Relaxed structures from a DFT study of the reaction NH2* + H2O2 → OOH* + NH3 (surface group's replacement) on amorphous Si2N2O with 1.7 NH2, 3.4 OH and 3.4 NH per nm²

They can include metastable forms and reference structures, such as a clean host or a free molecule. Learned potentials proposed many of the starting structures, and made any amorphous part.

A slab (H23N37O20Si35), relaxed in r2SCAN+rVV10 with the first 43 atoms held:
115
Lattice="10.922 0 0 0.0679 10.7905 0 0 0 25" pbc="T T F"
H 0.708 9.594 6
H 10.115 7.177 6.79
N 0.896 10.101 6.853
H 7.609 5.787 6.981
H 4.85 7.588 7.139
H 3.106 3.447 7.18
H 0.412 4.178 7.151
H 6.426 8.573 7.28
H 3.903 5.499 7.486
H 7.761 3.693 7.649
O 9.733 1.228 7.785
H 4.053 0.94 7.923
N 7.094 8.241 7.956
Si 10.594 10.637 7.956
N 2.712 3.195 8.079
Si 4.576 6.609 8.206
Si 7.427 6.565 8.23
Si 10.137 7.73 8.165
N 9.49 9.339 8.226
N 7.232 0.273 8.261
Si 1.631 9.395 8.302
H 3.095 9.39 8.338
N 7.762 3.069 8.437
Si 1.142 3.917 8.402
H 6.286 0.528 8.525
Si 8.35 1.501 8.583
N 0.922 7.84 8.628
Si 3.59 1.934 8.909
Si 7.85 9.495 8.861
N 6.018 6.035 9.082
N 8.939 6.819 9.06
N 0.775 10.541 9.269
N 3.588 7.161 9.469
O 0.424 2.97 9.571
N 1.164 5.246 9.554
Si 1.85 6.815 9.665
O 4.874 2.335 9.835
O 2.588 1.441 10.069
Si 8.107 3.356 10.133
N 8.503 1.684 10.305
N 9.365 4.446 10.44
Si 9.002 6.091 10.548
Si 0.161 4.258 10.594
Si 1.459 0.439 10.608
N 7.654 9.656 10.611
Si 6.161 5.465 10.728
N 6.686 3.828 10.955
Si 3.833 7.173 11.188
Si 7.764 0.536 11.253
Si 5.565 2.565 11.293
O 10.336 6.607 11.29
N 2.102 7.255 11.347
O 2.452 10.034 11.27
N 7.52 6.315 11.385
O 4.794 5.886 11.497
N 0.432 1.04 11.885
N 6.262 1.103 11.961
O 4.389 8.367 12.144
Si 1.811 8.781 12.07
N 0.139 9.109 12.078
O 4.603 3.362 12.313
N 0.429 4.014 12.323
Si 7.956 9.212 12.324
Si 10.427 7.641 12.55
N 8.798 10.729 12.533
Si 10.464 10.614 12.682
Si 0.842 2.409 12.869
Si 8.003 6.424 13.022
N 8.829 7.919 12.975
N 2.458 2.215 13.329
Si 5.921 0.176 13.45
N 6.63 9.328 13.418
Si 3.683 3.359 13.617
N 8.977 5.139 13.72
Si 10.741 5.069 13.69
N 0.364 6.734 13.696
N 2.313 8.671 13.721
Si 3.991 8.969 13.665
N 4.309 10.677 13.755
O 3.144 4.796 14.119
O 10.916 2.155 14.27
N 6.887 6.453 14.3
O 10.722 10.479 14.309
Si 3.249 1.118 14.426
O 6.601 1.011 14.683
Si 6.456 8.107 14.732
Si 1.373 7.667 14.773
N 4.372 2.411 14.896
O 6.765 3.729 14.91
Si 7.708 5.039 14.93
N 4.783 8.208 14.958
Si 0.333 0.88 15.24
N 0.549 4.601 15.184
Si 6.025 2.352 15.406
H 4.26 7.472 15.425
N 2.016 0.669 15.525
H 0.288 3.693 15.542
Si 2.218 5.001 15.479
H 10.791 9.107 15.495
N 2.333 6.668 15.787
O 0.479 8.464 15.884
O 7.32 8.519 16.045
H 2.286 10.766 16.236
H 10.023 5.868 16.313
H 8.058 7.94 16.276
H 3.343 3.386 16.485
O 8.281 5.094 16.485
O 9.16 6.264 16.56
H 9.553 0.934 16.685
O 10.514 0.974 16.669
O 2.759 4.122 16.726
H 2.214 6.92 16.762
N 6.342 2.217 17.058
H 6.142 1.382 17.581
H 6.466 3.022 17.65

A slab (H23N37O20Si35), relaxed in r2SCAN+rVV10 with the first 43 atoms held:
115
Lattice="10.922 0 0 0.0679 10.7905 0 0 0 25" pbc="T T F"
H 0.708 9.594 6
H 10.115 7.177 6.79
N 0.896 10.101 6.853
H 7.608 5.787 6.981
H 4.85 7.588 7.139
H 3.106 3.447 7.18
H 0.412 4.178 7.15
H 6.426 8.573 7.28
H 3.903 5.499 7.486
H 7.761 3.693 7.649
O 9.733 1.228 7.785
H 4.053 0.94 7.923
N 7.094 8.241 7.956
Si 10.594 10.637 7.956
N 2.712 3.195 8.079
Si 4.576 6.609 8.206
Si 7.427 6.565 8.23
Si 10.137 7.73 8.165
N 9.49 9.339 8.226
N 7.232 0.273 8.261
Si 1.631 9.395 8.302
H 3.095 9.39 8.338
N 7.762 3.068 8.436
Si 1.142 3.917 8.402
H 6.286 0.528 8.525
Si 8.35 1.5 8.583
N 0.922 7.84 8.628
Si 3.59 1.934 8.909
Si 7.85 9.495 8.861
N 6.018 6.035 9.082
N 8.939 6.819 9.06
N 0.775 10.541 9.269
N 3.588 7.161 9.469
O 0.424 2.97 9.571
N 1.164 5.246 9.554
Si 1.85 6.815 9.665
O 4.874 2.335 9.835
O 2.588 1.441 10.069
Si 8.107 3.356 10.133
N 8.503 1.684 10.304
N 9.365 4.446 10.44
Si 9.002 6.091 10.548
Si 0.161 4.258 10.594
Si 1.456 0.442 10.608
N 7.649 9.663 10.613
Si 6.163 5.468 10.73
N 6.687 3.83 10.955
Si 3.832 7.178 11.187
Si 7.763 0.543 11.261
Si 5.559 2.574 11.292
O 10.334 6.608 11.293
N 2.101 7.257 11.345
O 2.448 10.036 11.268
N 7.526 6.311 11.39
O 4.8 5.899 11.5
N 0.427 1.042 11.884
N 6.267 1.121 11.988
O 4.386 8.376 12.139
Si 1.802 8.783 12.063
N 0.13 9.11 12.068
O 4.566 3.386 12.264
N 0.419 4.022 12.323
Si 7.958 9.21 12.321
N 8.793 10.729 12.541
Si 10.427 7.641 12.554
Si 10.463 10.614 12.681
Si 0.828 2.419 12.867
Si 8.014 6.419 13.028
N 8.828 7.92 12.978
N 2.446 2.234 13.322
N 6.629 9.321 13.417
Si 5.92 0.168 13.457
Si 3.674 3.38 13.588
Si 10.758 5.077 13.719
N 0.368 6.745 13.703
N 2.302 8.684 13.713
Si 3.974 8.979 13.654
N 4.307 10.68 13.746
N 8.994 5.164 13.765
O 3.203 4.822 14.135
O 10.902 2.143 14.266
N 6.859 6.439 14.274
O 10.721 10.469 14.308
Si 3.25 1.134 14.404
O 6.613 0.953 14.74
O 6.848 3.648 14.691
Si 6.424 8.077 14.694
N 4.4 2.409 14.814
Si 1.376 7.677 14.778
Si 7.677 5.03 14.931
N 4.761 8.207 14.946
Si 0.347 0.871 15.228
N 0.622 4.566 15.155
Si 6.024 2.373 15.28
H 4.219 7.478 15.408
N 2.028 0.673 15.505
H 0.369 3.662 15.52
Si 2.255 5.011 15.485
H 10.774 9.08 15.527
N 2.36 6.688 15.778
O 0.507 8.48 15.904
O 7.346 8.381 16.018
H 2.309 10.781 16.224
H 7.203 9.237 16.432
N 7.948 5.169 16.621
H 9.574 0.867 16.673
O 10.529 0.964 16.665
H 3.644 3.852 16.85
O 2.724 4.135 16.757
H 2.192 6.917 16.753
O 6.274 2.335 16.925
H 8.136 6.119 16.926
H 8.641 4.551 17.029
O 5.641 3.595 17.343
H 6.404 4.224 17.271

A slab (H23N37O20Si35), relaxed in r2SCAN+rVV10 with the first 43 atoms held:
115
Lattice="10.922 0 0 0.0679 10.7905 0 0 0 25" pbc="T T F"
H 0.708 9.594 6
H 10.115 7.177 6.79
N 0.896 10.101 6.853
H 7.608 5.787 6.981
H 4.85 7.588 7.139
H 3.106 3.447 7.18
H 0.412 4.178 7.15
H 6.426 8.573 7.28
H 3.903 5.499 7.486
H 7.761 3.693 7.649
O 9.733 1.228 7.785
H 4.053 0.94 7.923
N 7.094 8.241 7.956
Si 10.594 10.637 7.956
N 2.712 3.195 8.079
Si 4.576 6.609 8.206
Si 7.427 6.565 8.23
Si 10.137 7.73 8.165
N 9.49 9.339 8.226
N 7.232 0.273 8.261
Si 1.631 9.395 8.302
H 3.095 9.39 8.338
N 7.762 3.068 8.436
Si 1.142 3.917 8.402
H 6.286 0.528 8.525
Si 8.35 1.5 8.583
N 0.922 7.84 8.628
Si 3.59 1.934 8.909
Si 7.85 9.495 8.861
N 6.018 6.035 9.082
N 8.939 6.819 9.06
N 0.775 10.541 9.269
N 3.588 7.161 9.469
O 0.424 2.97 9.571
N 1.164 5.246 9.554
Si 1.85 6.815 9.665
O 4.874 2.335 9.835
O 2.588 1.441 10.069
Si 8.107 3.356 10.133
N 8.503 1.684 10.304
N 9.365 4.446 10.44
Si 9.002 6.091 10.548
Si 0.161 4.258 10.594
Si 1.458 0.439 10.608
N 7.658 9.649 10.61
Si 6.161 5.465 10.73
N 6.686 3.826 10.955
Si 7.769 0.528 11.246
Si 3.832 7.176 11.188
Si 5.568 2.56 11.288
O 10.336 6.609 11.29
N 2.101 7.257 11.347
O 2.449 10.033 11.268
N 7.523 6.304 11.393
O 4.793 5.887 11.498
N 0.437 1.042 11.889
N 6.256 1.088 11.936
O 4.385 8.374 12.141
Si 1.805 8.782 12.07
N 0.134 9.11 12.085
O 4.62 3.347 12.329
N 0.431 4.022 12.319
Si 7.962 9.204 12.323
N 8.798 10.725 12.531
Si 10.424 7.638 12.555
Si 10.466 10.618 12.689
Si 0.841 2.42 12.866
Si 8.003 6.404 13.038
N 8.825 7.908 12.979
N 2.459 2.232 13.342
Si 5.919 0.17 13.422
N 6.63 9.327 13.414
Si 3.685 3.375 13.622
Si 10.759 5.071 13.711
N 0.37 6.739 13.701
N 2.307 8.684 13.721
Si 3.983 8.976 13.662
N 8.995 5.151 13.764
N 4.311 10.687 13.763
O 3.192 4.823 14.128
O 10.899 2.165 14.252
N 6.877 6.439 14.304
O 10.719 10.491 14.318
Si 3.241 1.125 14.434
O 6.634 1.039 14.617
Si 6.446 8.094 14.711
Si 1.369 7.68 14.78
N 4.368 2.426 14.914
N 4.775 8.202 14.944
O 6.808 3.722 14.979
Si 7.746 5.061 15.011
Si 0.318 0.907 15.239
N 0.618 4.576 15.156
Si 6.017 2.35 15.341
H 4.242 7.468 15.406
N 2.004 0.685 15.529
Si 2.252 5.023 15.484
H 10.784 9.118 15.499
H 0.336 3.699 15.565
N 2.347 6.693 15.787
O 0.478 8.481 15.888
O 7.338 8.555 16.005
H 2.204 0 16.25
H 3.341 3.409 16.547
H 7.774 7.836 16.476
N 8.337 5.308 16.58
O 10.494 1.052 16.662
H 9.549 1.244 16.668
H 9.307 5.566 16.694
O 2.802 4.184 16.755
H 2.222 6.937 16.764
O 6.098 2.053 16.982
H 7.22 0.523 17.072
O 7.416 1.46 17.237
H 8.016 4.735 17.346
